Relaxed surfaces of HfTi2N3 (Cmmm)

Miller indices refer to the conventional cell with roughly a = 4.3 Å, b = 13.1 Å, c = 4.4 Å. A slab's termination, or an adsorbate's site, needn't be the most stable one. Unless it was free, the lattice is the bulk crystal's, which may come from another functional.

A (010) slab (4 Hf, 12 N and 8 Ti atoms), relaxed in r2SCAN:
24
Lattice="4.3505 0 0 0 4.3515 0 0 0 25.9423" pbc="T T F"
N 2.175 0 7.498
N 0 2.176 7.504
Hf 0 0 7.605
Ti 2.175 2.176 7.751
N 0 0 9.668
Ti 2.175 0 9.73
Ti 0 2.176 9.735
N 2.175 2.176 9.71
Hf 0 0 11.833
Ti 2.175 2.176 11.784
N 2.175 0 11.917
N 0 2.176 11.877
N 2.175 2.176 14.025
N 0 0 14.065
Hf 0 2.176 14.109
Ti 2.175 0 14.159
Ti 0 0 16.207
N 2.175 0 16.232
Ti 2.175 2.176 16.212
N 0 2.176 16.275
Ti 2.175 0 18.191
Hf 0 2.176 18.337
N 0 0 18.439
N 2.175 2.176 18.444

A (100) slab (10 Hf, 30 N and 20 Ti atoms), relaxed in r2SCAN:
60
Lattice="4.3505 0 0 0 13.0827 0 0 0 23.7029" pbc="T T F"
N 0 4.405 7.448
N 0 8.677 7.448
N 0 0 7.454
Hf 0 2.182 7.538
N 2.175 2.188 7.454
N 2.175 6.541 7.486
Hf 0 10.901 7.538
N 2.175 10.895 7.454
Ti 2.175 0 7.699
Ti 2.175 4.477 7.663
Ti 0 6.541 7.663
Ti 2.175 8.606 7.663
N 0 2.166 9.631
N 0 10.917 9.631
Ti 0 0 9.672
N 2.175 0 9.722
Ti 2.175 2.083 9.667
N 2.175 4.342 9.698
Hf 0 4.403 9.691
N 0 6.541 9.713
Ti 2.175 6.541 9.677
Hf 0 8.68 9.691
N 2.175 8.741 9.698
Ti 2.175 11 9.667
N 0 0 11.851
Ti 2.175 0 11.851
Hf 0 2.134 11.851
N 2.175 2.202 11.851
N 0 4.372 11.851
Ti 2.175 4.446 11.851
Ti 0 6.541 11.851
N 2.175 6.541 11.851
Ti 2.175 8.637 11.851
N 0 8.71 11.851
Hf 0 10.948 11.851
N 2.175 10.88 11.851
Ti 0 0 14.031
N 2.175 0 13.981
Ti 2.175 2.083 14.036
N 2.175 4.342 14.005
Hf 0 4.403 14.012
N 0 6.541 13.99
Ti 2.175 6.541 14.026
Hf 0 8.68 14.012
N 2.175 8.741 14.005
Ti 2.175 11 14.036
N 0 2.166 14.072
N 0 10.917 14.072
Ti 2.175 0 16.004
Ti 2.175 4.477 16.04
Ti 0 6.541 16.04
Ti 2.175 8.606 16.04
N 0 0 16.248
Hf 0 2.182 16.165
N 2.175 2.188 16.248
N 2.175 6.541 16.217
Hf 0 10.901 16.165
N 2.175 10.895 16.248
N 0 4.405 16.255
N 0 8.677 16.255

A (001) slab (6 Hf, 18 N and 12 Ti atoms), relaxed in r2SCAN with the first 12 atoms held:
36
Lattice="4.3515 0 0 -2.1757 6.5414 0 0 0 25.8763" pbc="T T F"
Ti 0 0 11.851
N 2.176 0 11.851
Ti 2.176 2.072 11.851
N 0 2.2 11.851
N 2.176 4.341 11.851
Ti 0 4.469 11.851
N 0 0 14.026
Ti 2.176 0 14.026
Hf 0 2.136 14.026
N 2.176 2.164 14.026
N 0 4.378 14.026
Hf 2.176 4.405 14.026
N 2.176 0 7.497
N 0 2.169 7.469
N 2.176 4.372 7.469
Ti 2.176 2.112 7.64
Ti 0 4.43 7.64
Ti 0 0 7.656
N 0 0 9.684
Ti 2.176 0 9.695
Hf 0 2.146 9.7
N 2.176 2.16 9.677
N 0 4.381 9.677
Hf 2.176 4.395 9.7
Ti 0 0 16.154
N 2.176 0 16.156
Ti 2.176 2.088 16.173
N 0 2.205 16.231
N 2.176 4.336 16.231
Ti 0 4.454 16.173
Ti 2.176 0 18.154
Hf 0 2.14 18.29
Hf 2.176 4.402 18.29
N 0 0 18.396
N 2.176 2.153 18.435
N 0 4.388 18.435
